Relaxed point defects in SnTe2Ca (P4/nmm)

Each is one defect in a periodic cell, named by the atoms that it adds and removes. Nearby atoms may have rearranged, and its site needn't be the most stable one. Unless it was free, the lattice is the bulk crystal's, which may come from another functional.

One interstitial Ca atom (Ca21Sn20Te40, charge +1, atomic moments summing to 0.5 μB), relaxed in r2SCAN+rVV10:
81
Lattice="8.9647 -4.4824 0 4.4824 8.9647 0 0 0 25.4572" pbc="T T T"
Sn 0.846 1.082 1.284
Sn 5.882 1.164 1.284
Te 3.427 -1.33 1.447
Te 3.3 3.57 1.449
Sn 10.061 1.127 1.517
Sn 5.604 5.603 1.517
Sn 10.116 5.599 1.516
Te 7.846 -1.118 1.554
Te 12.339 3.313 1.586
Te 7.837 3.413 1.587
Ca 3.364 1.119 3.129
Sn 7.846 -1.121 4.805
Te 10.061 1.131 4.829
Sn 12.355 3.348 4.766
Sn 7.816 3.376 4.765
Te 5.603 5.603 4.822
Te 10.112 5.593 4.828
Sn 3.459 -1.385 5.042
Te 0.988 1.111 4.959
Te 5.738 1.128 4.96
Sn 3.264 3.624 5.042
Te 3.379 -1.129 8.009
Te 7.844 -1.12 7.995
Ca 10.054 1.141 8.021
Te 12.327 3.333 7.979
Te 3.346 3.369 8.01
Te 7.845 3.389 7.979
Ca 5.604 5.602 8.03
Ca 10.118 5.581 8.021
Ca 1.091 1.107 8.052
Ca 5.635 1.133 8.052
Ca 3.368 -1.13 11.205
Ca 7.845 -1.122 11.18
Te 1.13 1.115 11.181
Te 5.597 1.125 11.18
Te 10.08 1.119 11.172
Ca 3.358 3.37 11.205
Ca 7.849 3.368 11.174
Ca 12.323 3.355 11.174
Te 5.604 5.603 11.177
Te 10.092 5.603 11.172
Te 3.364 -1.122 14.33
Te 7.844 -1.121 14.327
Ca 1.12 1.119 14.329
Ca 5.604 1.12 14.328
Ca 10.08 1.125 14.328
Te 3.36 3.361 14.329
Te 7.843 3.363 14.327
Te 12.329 3.358 14.327
Ca 5.603 5.602 14.336
Ca 10.091 5.597 14.328
Ca 3.366 -1.133 17.474
Ca 7.846 -1.122 17.469
Te 1.124 1.116 17.507
Te 5.602 1.122 17.506
Te 10.076 1.124 17.507
Ca 3.359 3.371 17.474
Ca 7.848 3.371 17.477
Ca 12.324 3.352 17.478
Te 5.603 5.602 17.506
Te 10.096 5.599 17.507
Te 3.364 -1.124 20.635
Sn 1.121 1.113 20.602
Sn 5.604 1.131 20.601
Te 3.362 3.366 20.636
Te 7.846 -1.12 20.653
Sn 10.093 1.117 20.653
Te 7.849 3.364 20.666
Te 12.326 3.361 20.666
Sn 5.604 5.604 20.656
Sn 10.08 5.609 20.653
Sn 3.383 -1.148 23.829
Sn 7.847 -1.12 23.781
Te 1.109 1.111 23.807
Te 5.621 1.129 23.808
Te 10.074 1.122 23.842
Sn 12.316 3.329 23.812
Sn 3.344 3.391 23.83
Sn 7.859 3.398 23.811
Te 5.605 5.602 23.834
Te 10.102 5.601 23.84

One interstitial Sn atom (Ca20Sn21Te40, charge +4), relaxed in r2SCAN+rVV10:
81
Lattice="8.9647 -4.4824 0 4.4824 8.9647 0 0 0 25.4572" pbc="T T T"
Sn 3.36 1.121 0.155
Te 7.841 -1.117 1.58
Sn 10.039 1.151 1.611
Te 12.344 3.349 1.603
Te 7.828 3.379 1.605
Sn 5.601 5.607 1.594
Sn 10.13 5.577 1.606
Te 3.353 -1.36 1.711
Te 3.372 3.601 1.714
Sn 0.83 1.092 1.931
Sn 5.885 1.167 1.937
Te 1.111 1.118 4.832
Te 5.611 1.127 4.836
Te 10.068 1.123 4.817
Te 5.604 5.604 4.809
Te 10.102 5.602 4.815
Sn 3.409 -1.193 4.898
Sn 7.843 -1.12 4.936
Sn 12.308 3.301 4.916
Sn 3.313 3.436 4.901
Sn 7.863 3.424 4.918
Te 3.362 -1.112 7.934
Te 7.844 -1.119 7.947
Te 3.361 3.356 7.937
Te 7.843 3.364 7.949
Te 12.328 3.362 7.947
Ca 10.085 1.127 8.023
Ca 5.603 5.604 8.018
Ca 10.086 5.599 8.023
Ca 1.116 1.119 8.066
Ca 5.607 1.125 8.069
Te 1.125 1.12 11.146
Te 5.602 1.122 11.147
Te 10.077 1.123 11.137
Te 5.603 5.603 11.131
Te 10.095 5.602 11.137
Ca 3.365 -1.129 11.171
Ca 7.846 -1.121 11.185
Ca 3.361 3.371 11.172
Ca 7.848 3.371 11.182
Ca 12.324 3.354 11.18
Te 3.363 -1.125 14.303
Te 7.844 -1.121 14.318
Ca 1.116 1.118 14.281
Ca 5.607 1.122 14.281
Ca 10.076 1.124 14.283
Te 3.36 3.365 14.303
Te 7.845 3.371 14.323
Te 12.325 3.352 14.323
Ca 5.603 5.602 14.277
Ca 10.093 5.599 14.284
Ca 3.369 -1.12 17.386
Ca 7.845 -1.121 17.433
Ca 3.356 3.359 17.384
Ca 7.848 3.36 17.438
Ca 12.323 3.363 17.438
Te 1.122 1.115 17.493
Te 5.603 1.125 17.492
Te 10.087 1.122 17.523
Te 5.603 5.602 17.536
Te 10.085 5.6 17.523
Sn 1.112 1.128 20.544
Sn 5.611 1.112 20.545
Sn 5.602 5.604 20.542
Te 3.372 -1.146 20.602
Te 7.844 -1.121 20.645
Sn 10.028 1.163 20.56
Te 3.351 3.385 20.601
Sn 10.141 5.562 20.559
Te 12.337 3.343 20.655
Te 7.833 3.379 20.654
Sn 3.437 -1.38 23.542
Sn 3.284 3.614 23.539
Te 1.059 1.107 23.719
Te 5.662 1.125 23.72
Sn 7.843 -1.122 23.755
Sn 12.333 3.342 23.801
Sn 7.835 3.375 23.801
Te 10.072 1.147 23.867
Te 5.601 5.6 23.889
Te 10.097 5.57 23.867

One interstitial Sn atom (Ca20Sn21Te40, charge +2), relaxed in r2SCAN+rVV10:
81
Lattice="8.9647 -4.4824 0 4.4824 8.9647 0 0 0 25.4572" pbc="T T T"
Sn 5.833 1.111 1.267
Sn 0.881 1.155 1.266
Te 3.49 -1.409 1.411
Te 3.246 3.631 1.42
Sn 10.059 1.197 1.491
Sn 10.122 5.521 1.491
Sn 5.607 5.603 1.505
Te 7.843 -1.116 1.606
Te 12.357 3.347 1.592
Te 7.826 3.375 1.592
Sn 3.349 1.097 3.068
Te 10.072 1.119 4.809
Sn 12.345 3.349 4.821
Sn 7.833 3.37 4.82
Te 5.608 5.607 4.811
Te 10.104 5.606 4.81
Sn 7.842 -1.115 4.893
Te 0.977 1.122 5.021
Te 5.741 1.137 5.015
Sn 3.284 3.577 5.048
Sn 3.45 -1.348 5.056
Te 3.381 -1.13 8.015
Te 7.845 -1.118 8.014
Ca 10.056 1.141 8.022
Te 12.326 3.335 7.98
Te 3.347 3.374 8.015
Te 7.849 3.389 7.981
Ca 5.605 5.603 8.032
Ca 10.12 5.583 8.023
Ca 1.097 1.111 8.1
Ca 5.629 1.135 8.097
Ca 3.37 -1.13 11.218
Ca 7.846 -1.12 11.191
Te 1.13 1.113 11.203
Te 5.598 1.126 11.202
Te 10.081 1.121 11.169
Ca 3.357 3.37 11.217
Ca 7.851 3.369 11.181
Ca 12.323 3.355 11.181
Te 5.604 5.603 11.173
Te 10.094 5.604 11.169
Te 3.366 -1.123 14.342
Te 7.844 -1.122 14.335
Ca 1.121 1.118 14.333
Ca 5.604 1.122 14.332
Ca 10.079 1.126 14.32
Te 3.359 3.363 14.342
Te 7.842 3.364 14.332
Te 12.329 3.357 14.332
Ca 5.604 5.602 14.325
Ca 10.092 5.595 14.32
Ca 3.367 -1.137 17.461
Ca 7.845 -1.122 17.459
Te 1.122 1.115 17.52
Te 5.602 1.123 17.52
Te 10.072 1.123 17.514
Ca 12.321 3.349 17.463
Ca 3.357 3.375 17.462
Ca 7.85 3.372 17.463
Te 5.603 5.602 17.518
Te 10.1 5.599 17.514
Te 3.362 -1.126 20.621
Sn 1.127 1.115 20.56
Sn 5.596 1.13 20.56
Sn 10.091 1.12 20.618
Te 3.366 3.366 20.624
Sn 5.604 5.604 20.62
Sn 10.08 5.605 20.617
Te 7.845 -1.121 20.656
Te 7.844 3.359 20.662
Te 12.33 3.365 20.662
Sn 3.391 -1.182 23.789
Sn 7.843 -1.119 23.761
Te 1.115 1.116 23.821
Te 5.609 1.127 23.819
Te 10.066 1.126 23.828
Sn 12.321 3.321 23.793
Sn 3.333 3.424 23.791
Sn 7.852 3.402 23.793
Te 5.605 5.601 23.841
Te 10.108 5.595 23.826

One interstitial Sn atom (Ca20Sn21Te40, charge +3, atomic moments summing to 0.6 μB), relaxed in r2SCAN+rVV10:
81
Lattice="8.9647 -4.4824 0 4.4824 8.9647 0 0 0 25.4572" pbc="T T T"
Sn 3.359 1.122 0.168
Te 7.843 -1.119 1.583
Sn 10.044 1.172 1.614
Te 12.344 3.348 1.605
Te 7.827 3.378 1.605
Sn 5.603 5.605 1.589
Sn 10.125 5.554 1.612
Te 3.417 -1.389 1.749
Te 3.307 3.634 1.751
Sn 0.845 1.108 1.915
Sn 5.873 1.143 1.916
Te 1.109 1.118 4.828
Te 5.614 1.125 4.829
Te 10.066 1.125 4.822
Te 5.603 5.603 4.811
Te 10.105 5.601 4.822
Sn 3.405 -1.196 4.885
Sn 7.844 -1.12 4.916
Sn 12.314 3.303 4.893
Sn 3.317 3.438 4.886
Sn 7.858 3.423 4.893
Te 3.363 -1.114 7.97
Te 7.844 -1.12 7.954
Ca 10.086 1.127 8.021
Te 3.361 3.357 7.971
Te 7.839 3.361 7.956
Te 12.33 3.365 7.955
Ca 5.602 5.605 8.016
Ca 10.084 5.599 8.021
Ca 1.121 1.121 8.056
Ca 5.602 1.123 8.058
Te 1.12 1.12 11.145
Te 5.605 1.123 11.146
Te 10.079 1.124 11.14
Te 5.603 5.603 11.139
Te 10.094 5.602 11.139
Ca 3.364 -1.125 11.174
Ca 7.845 -1.12 11.18
Ca 3.36 3.367 11.174
Ca 7.848 3.37 11.178
Ca 12.324 3.356 11.177
Te 3.363 -1.127 14.303
Te 7.844 -1.122 14.314
Ca 1.119 1.118 14.278
Ca 5.604 1.122 14.278
Ca 10.078 1.126 14.287
Te 3.36 3.368 14.304
Te 7.844 3.369 14.319
Te 12.326 3.354 14.318
Ca 5.603 5.603 14.281
Ca 10.092 5.597 14.286
Ca 3.367 -1.119 17.396
Ca 7.845 -1.122 17.434
Ca 3.357 3.358 17.396
Ca 7.848 3.359 17.44
Ca 12.323 3.362 17.44
Te 1.122 1.116 17.468
Te 5.602 1.124 17.468
Te 10.087 1.121 17.51
Te 5.603 5.602 17.514
Te 10.084 5.601 17.51
Te 3.375 -1.138 20.607
Te 7.844 -1.122 20.629
Sn 1.101 1.124 20.563
Sn 5.622 1.116 20.564
Sn 10.037 1.155 20.581
Te 3.35 3.376 20.607
Sn 5.602 5.603 20.556
Sn 10.132 5.568 20.58
Te 12.329 3.343 20.653
Te 7.84 3.378 20.653
Sn 3.432 -1.343 23.563
Sn 3.291 3.581 23.562
Te 1.013 1.116 23.684
Te 5.707 1.12 23.685
Sn 7.843 -1.122 23.755
Sn 12.333 3.346 23.809
Sn 7.835 3.374 23.809
Te 10.071 1.127 23.863
Te 5.602 5.602 23.865
Te 10.098 5.592 23.862

One interstitial Sn atom (Ca20Sn21Te40, charge +1, atomic moments summing to 0.6 μB), relaxed in r2SCAN+rVV10:
81
Lattice="8.9647 -4.4824 0 4.4824 8.9647 0 0 0 25.4572" pbc="T T T"
Sn 0.805 1.15 1.297
Sn 5.876 1.118 1.323
Te 3.532 -1.526 1.38
Te 3.19 3.699 1.441
Sn 10.018 1.213 1.548
Sn 10.179 5.489 1.539
Te 7.822 -1.099 1.578
Te 12.391 3.301 1.596
Te 7.802 3.399 1.6
Sn 5.605 5.585 1.565
Sn 3.313 1.036 2.789
Te 10.09 1.11 4.812
Sn 7.846 3.359 4.834
Sn 12.349 3.356 4.826
Te 5.616 5.614 4.818
Te 10.102 5.619 4.811
Sn 7.846 -1.11 4.903
Sn 3.437 -1.226 4.993
Te 0.981 1.147 5.002
Te 5.744 1.146 5.002
Sn 3.335 3.449 4.972
Te 3.379 -1.125 8.012
Te 7.844 -1.114 8.025
Ca 10.066 1.137 8.01
Te 12.325 3.344 7.989
Te 3.353 3.376 8.009
Te 7.856 3.389 7.994
Ca 5.607 5.607 8.016
Ca 10.112 5.593 8.012
Ca 1.104 1.117 8.082
Ca 5.627 1.141 8.083
Ca 3.369 -1.126 11.199
Ca 7.847 -1.119 11.191
Te 1.127 1.117 11.202
Te 5.602 1.127 11.203
Te 10.083 1.12 11.169
Ca 3.361 3.368 11.197
Ca 7.852 3.369 11.181
Ca 12.323 3.356 11.179
Te 5.605 5.603 11.172
Te 10.094 5.606 11.169
Te 3.366 -1.121 14.328
Te 7.844 -1.12 14.332
Ca 1.122 1.12 14.338
Ca 5.604 1.123 14.337
Ca 10.082 1.125 14.322
Te 3.36 3.361 14.33
Te 7.845 3.364 14.329
Te 12.33 3.358 14.329
Ca 5.604 5.601 14.327
Ca 10.092 5.597 14.321
Ca 3.366 -1.134 17.461
Ca 7.844 -1.12 17.466
Te 1.122 1.118 17.519
Te 5.603 1.125 17.518
Te 10.073 1.124 17.502
Ca 3.358 3.375 17.467
Ca 7.849 3.374 17.471
Ca 12.322 3.351 17.47
Te 5.603 5.603 17.502
Te 10.098 5.6 17.498
Te 3.358 -1.122 20.611
Sn 1.128 1.112 20.603
Sn 5.597 1.131 20.606
Te 3.361 3.37 20.629
Sn 10.085 5.602 20.649
Te 7.843 -1.117 20.653
Sn 10.087 1.122 20.654
Te 7.84 3.365 20.664
Te 12.325 3.369 20.663
Sn 5.602 5.603 20.656
Sn 3.397 -1.185 23.803
Sn 7.842 -1.115 23.78
Te 1.125 1.107 23.83
Te 5.589 1.142 23.839
Te 10.052 1.138 23.827
Sn 12.323 3.319 23.809
Sn 3.322 3.423 23.83
Sn 7.848 3.402 23.814
Te 5.599 5.604 23.836
Te 10.118 5.59 23.817

Te in place of one Ca atom (Ca19Sn20Te41, charge +2), relaxed in r2SCAN+rVV10:
80
Lattice="8.9647 -4.4824 0 4.4824 8.9647 0 0 0 25.4572" pbc="T T T"
Sn 1.118 1.118 1.465
Sn 5.615 1.121 1.538
Sn 10.08 1.124 1.528
Sn 5.612 5.597 1.527
Sn 10.076 5.604 1.539
Te 3.358 -1.114 1.606
Te 7.852 -1.129 1.607
Te 3.361 3.357 1.601
Te 7.849 3.363 1.604
Te 12.332 3.359 1.602
Sn 3.417 -1.174 4.71
Sn 7.792 -1.072 4.709
Sn 12.297 3.31 4.671
Sn 3.389 3.412 4.671
Sn 7.845 3.362 4.713
Te 1.125 1.118 4.801
Te 5.625 1.109 4.813
Te 10.093 1.118 4.819
Te 5.602 5.602 4.814
Te 10.072 5.611 4.813
Te 1.126 1.126 7.715
Te 7.858 -1.197 7.961
Te 3.36 -1.036 7.964
Ca 10.036 1.105 7.996
Ca 5.618 1.173 7.998
Te 3.271 3.293 7.961
Te 7.851 3.367 7.977
Te 12.427 3.441 7.961
Ca 5.663 5.628 7.992
Ca 10.081 5.563 7.999
Te 1.122 1.126 11.07
Te 5.621 1.116 11.143
Te 10.101 1.133 11.131
Te 5.592 5.599 11.128
Te 10.072 5.617 11.143
Ca 3.354 -1.104 11.187
Ca 7.856 -1.128 11.186
Ca 3.36 3.35 11.189
Ca 7.848 3.367 11.183
Ca 12.333 3.381 11.188
Te 3.353 -1.115 14.332
Te 7.851 -1.123 14.334
Ca 1.123 1.125 14.327
Ca 5.607 1.118 14.324
Ca 10.088 1.125 14.318
Te 3.362 3.356 14.331
Te 7.846 3.364 14.335
Te 12.331 3.371 14.332
Ca 5.601 5.601 14.317
Ca 10.082 5.607 14.324
Ca 3.364 -1.122 17.494
Ca 7.841 -1.118 17.496
Te 1.119 1.12 17.539
Te 5.603 1.12 17.535
Te 10.085 1.116 17.531
Ca 3.366 3.361 17.491
Ca 7.847 3.363 17.495
Ca 12.32 3.356 17.492
Te 5.603 5.604 17.534
Te 10.089 5.605 17.535
Sn 1.119 1.12 20.64
Te 3.356 -1.115 20.7
Te 7.85 -1.125 20.706
Sn 5.61 1.122 20.672
Sn 10.084 1.122 20.666
Te 3.363 3.354 20.698
Te 7.848 3.363 20.696
Te 12.327 3.364 20.698
Sn 5.607 5.6 20.668
Sn 10.079 5.606 20.671
Sn 3.379 -1.136 23.841
Sn 7.825 -1.108 23.843
Sn 12.317 3.346 23.828
Sn 3.368 3.379 23.829
Sn 7.841 3.361 23.846
Te 1.12 1.119 23.91
Te 5.596 1.121 23.877
Te 10.078 1.117 23.877
Te 5.606 5.606 23.88
Te 10.089 5.597 23.878

Te in place of one Ca atom (Ca19Sn20Te41, charge -2), relaxed in r2SCAN+rVV10:
80
Lattice="8.9647 -4.4824 0 4.4824 8.9647 0 0 0 25.4572" pbc="T T T"
Te 12.33 3.334 1.394
Te 3.372 -1.152 1.562
Te 7.847 -1.151 1.556
Sn 5.603 1.093 1.606
Sn 10.089 1.078 1.569
Te 3.366 3.338 1.577
Te 7.843 3.335 1.557
Sn 5.62 5.568 1.599
Sn 10.077 5.595 1.59
Sn 1.141 1.102 1.751
Sn 12.331 3.376 4.51
Te 5.588 1.104 4.738
Te 10.061 1.073 4.699
Te 5.606 5.569 4.726
Te 10.092 5.569 4.709
Te 1.097 1.074 4.804
Sn 7.835 3.36 4.817
Sn 3.355 -1.126 4.907
Sn 7.843 -1.148 4.86
Sn 3.338 3.344 4.922
Te 12.002 2.974 7.366
Te 3.601 -1.285 7.883
Te 7.674 -1.012 7.888
Ca 5.515 1.195 7.946
Te 7.82 3.4 7.932
Ca 9.905 0.928 7.972
Te 3.36 3.403 7.957
Ca 10.293 5.48 7.998
Ca 5.592 5.772 8.005
Te 0.197 0.145 8.925
Ca 3.317 -0.995 11.029
Ca 7.873 -1.132 11.063
Te 5.647 1.166 11.132
Te 10.099 1.185 11.124
Ca 7.859 3.408 11.107
Ca 3.457 3.477 11.102
Te 5.653 5.666 11.195
Te 10.063 5.656 11.166
Ca 12.329 3.415 11.285
Te 1.298 1.363 11.448
Te 3.388 -1.064 14.293
Te 7.854 -1.062 14.292
Ca 5.619 1.175 14.276
Ca 10.104 1.156 14.285
Te 3.411 3.443 14.323
Te 7.876 3.405 14.292
Ca 5.651 5.659 14.328
Ca 10.101 5.667 14.294
Ca 1.152 1.183 14.447
Te 12.352 3.414 14.373
Ca 3.401 -1.074 17.459
Ca 7.868 -1.077 17.459
Te 1.159 1.171 17.526
Te 5.636 1.168 17.457
Te 10.111 1.161 17.456
Ca 3.404 3.416 17.468
Ca 7.876 3.401 17.456
Ca 12.354 3.405 17.482
Te 5.647 5.65 17.481
Te 10.11 5.644 17.458
Te 3.394 -1.104 20.632
Te 7.873 -1.101 20.635
Te 3.393 3.38 20.639
Te 7.871 3.38 20.63
Te 12.36 3.38 20.609
Sn 1.156 1.148 20.748
Sn 5.629 1.135 20.693
Sn 10.116 1.135 20.687
Sn 5.633 5.62 20.701
Sn 10.103 5.636 20.691
Te 1.137 1.121 23.838
Te 5.621 1.114 23.829
Te 10.106 1.111 23.806
Sn 12.35 3.372 23.813
Te 5.625 5.589 23.822
Te 10.099 5.607 23.809
Sn 3.37 -1.117 23.91
Sn 7.87 -1.134 23.899
Sn 3.376 3.348 23.916
Sn 7.862 3.355 23.872

Te in place of one Ca atom (Ca19Sn20Te41, charge -4), loosely relaxed in r2SCAN+rVV10:
80
Lattice="8.9647 -4.4824 0 4.4824 8.9647 0 0 0 25.4572" pbc="T T T"
Sn 1.111 0.972 1.416
Te 3.384 -1.258 1.505
Te 12.306 3.236 1.495
Te 7.845 -1.226 1.578
Te 3.325 3.256 1.554
Te 7.831 3.272 1.57
Sn 10.053 0.999 1.696
Sn 5.569 5.502 1.713
Sn 10.107 5.519 1.68
Sn 5.574 1.048 1.764
Te 1.129 0.766 4.225
Te 9.969 1.079 4.741
Sn 3.319 -1.258 4.838
Te 5.529 1.067 4.784
Te 5.549 5.487 4.758
Te 10.111 5.478 4.753
Sn 12.294 3.222 4.897
Sn 7.808 3.289 4.859
Sn 3.05 3.018 5.301
Sn 8.135 -1.459 5.373
Te 1.13 2.138 7.267
Te 3.457 -0.941 7.903
Te 12.198 3.378 7.912
Te 7.908 3.472 7.927
Ca 10.046 0.891 7.969
Ca 5.377 1.509 7.965
Ca 10.124 5.709 7.955
Ca 5.815 6.003 7.95
Te 7.321 -0.678 8.195
Te 3.797 3.957 8.267
Ca 12.366 3.447 11.04
Ca 3.374 -0.99 11.079
Ca 7.841 3.434 11.093
Ca 7.869 -1.081 11.157
Te 1.132 1.192 11.166
Te 5.6 1.232 11.215
Te 10.074 1.198 11.167
Ca 3.35 3.438 11.198
Te 5.677 5.733 11.202
Te 10.08 5.659 11.153
Te 3.399 -1.086 14.295
Te 7.843 -1.087 14.314
Ca 1.135 1.143 14.251
Ca 5.611 1.167 14.312
Ca 10.085 1.152 14.286
Te 3.376 3.418 14.334
Te 7.856 3.398 14.295
Te 12.327 3.384 14.269
Ca 10.1 5.628 14.276
Ca 5.63 5.655 14.291
Te 1.135 1.111 17.381
Te 10.094 1.121 17.439
Ca 12.341 3.356 17.441
Te 5.623 5.602 17.439
Te 10.098 5.596 17.433
Ca 3.381 -1.12 17.452
Ca 7.862 -1.13 17.465
Te 5.624 1.12 17.455
Ca 3.374 3.357 17.472
Ca 7.858 3.361 17.467
Te 3.388 -1.179 20.6
Te 7.858 -1.163 20.615
Te 3.377 3.319 20.613
Te 7.856 3.317 20.634
Te 12.343 3.308 20.591
Sn 1.135 1.086 20.675
Sn 10.108 1.062 20.736
Sn 5.613 5.553 20.736
Sn 10.106 5.558 20.725
Sn 5.619 1.066 20.752
Te 1.129 1.035 23.657
Te 5.615 1.04 23.843
Te 10.095 1.034 23.83
Te 5.612 5.523 23.829
Te 10.089 5.53 23.823
Sn 3.373 -1.208 23.908
Sn 7.853 3.273 23.944
Sn 12.33 3.273 23.905
Sn 7.846 -1.195 24.007
Sn 3.373 3.271 23.994

Te in place of one Ca atom (Ca19Sn20Te41, charge -1, atomic moments summing to 0.6 μB), loosely relaxed in r2SCAN+rVV10:
80
Lattice="8.9647 -4.4824 0 4.4824 8.9647 0 0 0 25.4572" pbc="T T T"
Te 12.327 3.336 1.397
Te 3.369 -1.144 1.573
Te 7.843 -1.138 1.562
Sn 5.598 1.104 1.606
Sn 10.084 1.081 1.567
Te 3.364 3.349 1.58
Te 7.845 3.34 1.569
Sn 5.627 5.57 1.576
Sn 10.057 5.615 1.583
Sn 1.141 1.125 1.727
Sn 12.374 3.434 4.455
Te 10.048 1.084 4.714
Te 5.601 5.594 4.704
Te 10.101 5.569 4.714
Sn 7.845 -1.135 4.839
Te 1.104 1.093 4.793
Te 5.58 1.128 4.755
Sn 7.845 3.357 4.814
Sn 3.378 -1.114 4.915
Sn 3.356 3.377 4.911
Te 12.012 2.942 7.275
Te 3.58 -1.272 7.901
Te 7.652 -0.984 7.868
Te 3.347 3.404 7.944
Te 7.82 3.405 7.93
Ca 9.892 0.937 7.989
Ca 5.496 1.207 7.965
Ca 10.298 5.477 8.018
Ca 5.602 5.75 7.992
Te 0.125 0.152 8.816
Ca 7.884 -1.128 11.066
Ca 3.364 -1.026 11.064
Te 5.651 1.163 11.14
Te 10.118 1.188 11.122
Ca 7.861 3.406 11.119
Ca 3.444 3.457 11.101
Te 10.077 5.647 11.185
Te 5.645 5.674 11.179
Ca 12.358 3.434 11.288
Te 1.277 1.303 11.406
Te 3.388 -1.075 14.304
Te 7.857 -1.073 14.297
Ca 10.102 1.149 14.293
Ca 5.62 1.167 14.287
Te 3.401 3.425 14.318
Te 7.873 3.398 14.304
Ca 5.644 5.647 14.325
Ca 10.102 5.655 14.319
Ca 1.15 1.173 14.436
Te 12.347 3.403 14.376
Ca 3.395 -1.083 17.458
Ca 7.868 -1.084 17.459
Te 1.154 1.162 17.539
Te 5.634 1.158 17.484
Te 10.115 1.152 17.487
Ca 3.402 3.404 17.466
Ca 7.874 3.392 17.459
Ca 12.357 3.397 17.481
Te 5.642 5.64 17.497
Te 10.112 5.636 17.496
Te 3.396 -1.11 20.64
Te 7.878 -1.105 20.647
Te 3.394 3.375 20.649
Te 7.878 3.374 20.646
Te 12.365 3.374 20.623
Sn 5.627 1.134 20.698
Sn 10.113 1.129 20.692
Sn 1.157 1.151 20.745
Sn 5.635 5.615 20.699
Sn 10.096 5.635 20.696
Te 1.142 1.117 23.842
Te 5.626 1.113 23.843
Te 10.109 1.118 23.831
Sn 12.349 3.375 23.788
Te 5.624 5.594 23.822
Te 10.112 5.6 23.826
Sn 3.371 -1.111 23.903
Sn 7.868 -1.132 23.884
Sn 3.383 3.352 23.907
Sn 7.854 3.356 23.876

Te in place of one Ca atom (Ca19Sn20Te41, charge -3, atomic moments summing to 0.6 μB), relaxed in r2SCAN+rVV10:
80
Lattice="8.9647 -4.4824 0 4.4824 8.9647 0 0 0 25.4572" pbc="T T T"
Sn 1.087 1.006 1.357
Te 3.382 -1.27 1.522
Te 12.302 3.22 1.516
Te 7.842 -1.234 1.584
Te 3.32 3.241 1.551
Te 7.827 3.259 1.585
Sn 5.578 1.031 1.727
Sn 10.05 1.007 1.659
Sn 5.568 5.504 1.688
Sn 10.096 5.512 1.662
Te 1.141 0.684 4.21
Sn 3.356 -1.32 4.837
Te 5.558 1.036 4.799
Te 9.994 1.049 4.776
Sn 7.815 3.281 4.845
Te 5.574 5.464 4.779
Te 10.134 5.451 4.769
Sn 12.297 3.208 4.869
Sn 3.138 3.042 5.079
Sn 8.108 -1.346 5.32
Te 1.261 1.903 7.002
Te 3.445 -1.017 7.919
Te 12.245 3.447 7.921
Te 7.848 3.495 7.948
Ca 10.039 1.126 8.001
Ca 5.373 1.441 7.999
Ca 10.12 5.709 7.977
Ca 5.719 5.924 7.992
Te 7.465 -0.709 8.163
Te 3.599 3.856 8.264
Ca 3.359 -0.987 11.09
Te 1.136 1.219 11.144
Ca 7.839 3.453 11.125
Ca 12.368 3.478 11.07
Ca 7.875 -1.062 11.172
Te 5.601 1.231 11.215
Te 10.076 1.232 11.193
Ca 3.349 3.456 11.243
Te 5.653 5.729 11.209
Te 10.081 5.685 11.159
Ca 1.134 1.16 14.25
Te 3.392 -1.074 14.3
Te 7.846 -1.071 14.323
Ca 5.611 1.176 14.327
Ca 10.086 1.172 14.311
Te 7.852 3.415 14.311
Te 12.329 3.401 14.287
Ca 10.1 5.645 14.287
Ca 5.624 5.668 14.316
Te 3.376 3.43 14.362
Te 1.135 1.125 17.402
Ca 3.379 -1.11 17.455
Ca 7.861 -1.115 17.469
Te 5.621 1.13 17.479
Te 10.093 1.136 17.47
Ca 3.373 3.367 17.489
Ca 7.856 3.374 17.473
Ca 12.34 3.371 17.454
Te 5.618 5.614 17.472
Te 10.099 5.609 17.454
Te 3.382 -1.174 20.615
Te 7.856 -1.159 20.627
Te 3.372 3.322 20.63
Te 7.855 3.319 20.645
Te 12.339 3.315 20.613
Sn 1.13 1.09 20.652
Sn 5.615 1.071 20.743
Sn 10.101 1.068 20.725
Sn 5.611 5.56 20.731
Sn 10.101 5.564 20.72
Te 1.127 1.029 23.673
Te 10.089 1.028 23.844
Te 5.612 5.519 23.846
Te 10.089 5.519 23.839
Sn 3.381 -1.22 23.905
Te 5.611 1.038 23.854
Sn 7.851 3.272 23.932
Sn 12.324 3.263 23.896
Sn 7.835 -1.196 23.982
Sn 3.376 3.276 23.962
